Relaxed structures: K2HOCl

A uniaxial stress strained K2HOCl along [001]. Positive strain is tensile. Indices refer to the conventional cell of the ordered crystal (P21/m). The atoms and the rest of the lattice relaxed, so that the only stress is the imposed one.

K2HOCl (P21/m), relaxed in r2SCAN+D4 (our DFT code):
{"group": "P2_1/m", "cell": {"a": 6.356, "b": 4.194, "c": 8.13, "beta": 107.4}, "sites": [["Cl", "2e", 0.3156, 0.25, 0.1962], ["H", "2e", 0.356, 0.25, 0.7166], ["K", "2e", 0.2108, 0.75, 0.8907], ["K", "2e", 0.2195, 0.75, 0.46], ["O", "2e", 0.1972, 0.25, 0.6736]]}

K2HOCl (P21/m), relaxed in PBEsol+D3 (SIESTA):
{"group": "P2_1/m", "cell": {"a": 6.273, "b": 4.112, "c": 8.097, "beta": 108.02}, "sites": [["Cl", "2e", 0.3202, 0.25, 0.1988], ["H", "2e", 0.3652, 0.25, 0.7188], ["K", "2e", 0.2106, 0.75, 0.8906], ["K", "2e", 0.2184, 0.75, 0.4609], ["O", "2e", 0.1997, 0.25, 0.6749]]}

K2HOCl (P21/m), -1% uniaxial strain along [001], relaxed in r2SCAN (our DFT code):
{"group": "P2_1/m", "cell": {"a": 6.397, "b": 4.223, "c": 8.081, "beta": 107.24}, "sites": [["Cl", "2e", 0.3171, 0.25, 0.197], ["H", "2e", 0.3534, 0.25, 0.7164], ["K", "2e", 0.2102, 0.75, 0.8914], ["K", "2e", 0.2186, 0.75, 0.4598], ["O", "2e", 0.1957, 0.25, 0.6741]]}

K2HOCl (P21/m), -1% uniaxial strain along [001], relaxed in PBEsol (our DFT code):
{"group": "P2_1/m", "cell": {"a": 6.373, "b": 4.169, "c": 8.063, "beta": 107.42}, "sites": [["Cl", "2e", 0.3187, 0.25, 0.198], ["H", "2e", 0.3578, 0.25, 0.7171], ["K", "2e", 0.2099, 0.75, 0.8921], ["K", "2e", 0.2161, 0.75, 0.459], ["O", "2e", 0.1974, 0.25, 0.6752]]}

K2HOCl (P21/m), -1% uniaxial strain along [001], relaxed in PBEsol+D3 (SIESTA):
{"group": "P2_1/m", "cell": {"a": 6.273, "b": 4.131, "c": 8.016, "beta": 107.79}, "sites": [["Cl", "2e", 0.3213, 0.25, 0.199], ["H", "2e", 0.3645, 0.25, 0.7189], ["K", "2e", 0.2101, 0.75, 0.891], ["K", "2e", 0.2183, 0.75, 0.4605], ["O", "2e", 0.1992, 0.25, 0.675]]}

K2HOCl (P21/m), +1% uniaxial strain along [001], relaxed in r2SCAN (our DFT code):
{"group": "P2_1/m", "cell": {"a": 6.395, "b": 4.188, "c": 8.244, "beta": 107.59}, "sites": [["Cl", "2e", 0.3145, 0.25, 0.1958], ["H", "2e", 0.3548, 0.25, 0.7155], ["K", "2e", 0.211, 0.75, 0.8899], ["K", "2e", 0.2184, 0.75, 0.46], ["O", "2e", 0.1968, 0.25, 0.6731]]}

K2HOCl (P21/m), +1% uniaxial strain along [001], relaxed in PBEsol (our DFT code):
{"group": "P2_1/m", "cell": {"a": 6.367, "b": 4.135, "c": 8.226, "beta": 107.8}, "sites": [["Cl", "2e", 0.3163, 0.25, 0.1969], ["H", "2e", 0.3591, 0.25, 0.7166], ["K", "2e", 0.2102, 0.75, 0.8905], ["K", "2e", 0.2165, 0.75, 0.4597], ["O", "2e", 0.1983, 0.25, 0.6744]]}

K2HOCl (P21/m), +1% uniaxial strain along [001], relaxed in PBEsol+D3 (SIESTA):
{"group": "P2_1/m", "cell": {"a": 6.273, "b": 4.095, "c": 8.177, "beta": 108.22}, "sites": [["Cl", "2e", 0.3194, 0.25, 0.1985], ["H", "2e", 0.3657, 0.25, 0.7186], ["K", "2e", 0.2108, 0.75, 0.8901], ["K", "2e", 0.2185, 0.75, 0.4613], ["O", "2e", 0.2, 0.25, 0.6747]]}

K2HOCl (P21/m), +2% uniaxial strain along [001], relaxed in r2SCAN (our DFT code):
{"group": "P2_1/m", "cell": {"a": 6.394, "b": 4.17, "c": 8.326, "beta": 107.72}, "sites": [["Cl", "2e", 0.3134, 0.25, 0.1952], ["H", "2e", 0.3553, 0.25, 0.7151], ["K", "2e", 0.2113, 0.75, 0.8891], ["K", "2e", 0.2184, 0.75, 0.4601], ["O", "2e", 0.1972, 0.25, 0.6726]]}

K2HOCl (P21/m), +2% uniaxial strain along [001], relaxed in PBEsol (our DFT code):
{"group": "P2_1/m", "cell": {"a": 6.366, "b": 4.119, "c": 8.308, "beta": 108.01}, "sites": [["Cl", "2e", 0.3152, 0.25, 0.1966], ["H", "2e", 0.3597, 0.25, 0.7165], ["K", "2e", 0.2102, 0.75, 0.8898], ["K", "2e", 0.2167, 0.75, 0.4603], ["O", "2e", 0.1986, 0.25, 0.6742]]}

K2HOCl (P21/m), +2% uniaxial strain along [001], relaxed in r2SCAN+D4 (our DFT code):
{"group": "P2_1/m", "cell": {"a": 6.354, "b": 4.158, "c": 8.294, "beta": 107.7}, "sites": [["Cl", "2e", 0.3133, 0.25, 0.195], ["H", "2e", 0.3572, 0.25, 0.7156], ["K", "2e", 0.2115, 0.75, 0.8892], ["K", "2e", 0.2194, 0.75, 0.4601], ["O", "2e", 0.1981, 0.25, 0.6726]]}

K2HOCl (P21/m), +2% uniaxial strain along [001], relaxed in PBEsol+D3 (SIESTA):
{"group": "P2_1/m", "cell": {"a": 6.273, "b": 4.077, "c": 8.258, "beta": 108.41}, "sites": [["Cl", "2e", 0.3186, 0.25, 0.1982], ["H", "2e", 0.3661, 0.25, 0.7184], ["K", "2e", 0.211, 0.75, 0.8895], ["K", "2e", 0.2186, 0.75, 0.4617], ["O", "2e", 0.2002, 0.25, 0.6745]]}

K2HOCl (P21/m), +2% uniaxial strain along [001], other dimensions held, relaxed in r2SCAN (our DFT code):
{"group": "P2_1/m", "cell": {"a": 6.409, "b": 4.205, "c": 8.326, "beta": 107.76}, "sites": [["Cl", "2e", 0.3133, 0.25, 0.1953], ["H", "2e", 0.3545, 0.25, 0.7149], ["K", "2e", 0.2114, 0.75, 0.8888], ["K", "2e", 0.2181, 0.75, 0.4603], ["O", "2e", 0.1967, 0.25, 0.6726]]}

K2HOCl (P21/m), +2% uniaxial strain along [001], other dimensions held, relaxed in PBEsol (our DFT code):
{"group": "P2_1/m", "cell": {"a": 6.384, "b": 4.151, "c": 8.308, "beta": 107.95}, "sites": [["Cl", "2e", 0.315, 0.25, 0.1963], ["H", "2e", 0.3587, 0.25, 0.716], ["K", "2e", 0.2104, 0.75, 0.8893], ["K", "2e", 0.216, 0.75, 0.46], ["O", "2e", 0.1981, 0.25, 0.6738]]}

K2HOCl (P21/m), +2% uniaxial strain along [001], other dimensions held, relaxed in PBEsol+D3 (SIESTA):
{"group": "P2_1/m", "cell": {"a": 6.284, "b": 4.113, "c": 8.258, "beta": 108.35}, "sites": [["Cl", "2e", 0.3185, 0.25, 0.1982], ["H", "2e", 0.3653, 0.25, 0.7182], ["K", "2e", 0.2112, 0.75, 0.8892], ["K", "2e", 0.2182, 0.75, 0.4618], ["O", "2e", 0.1997, 0.25, 0.6744]]}
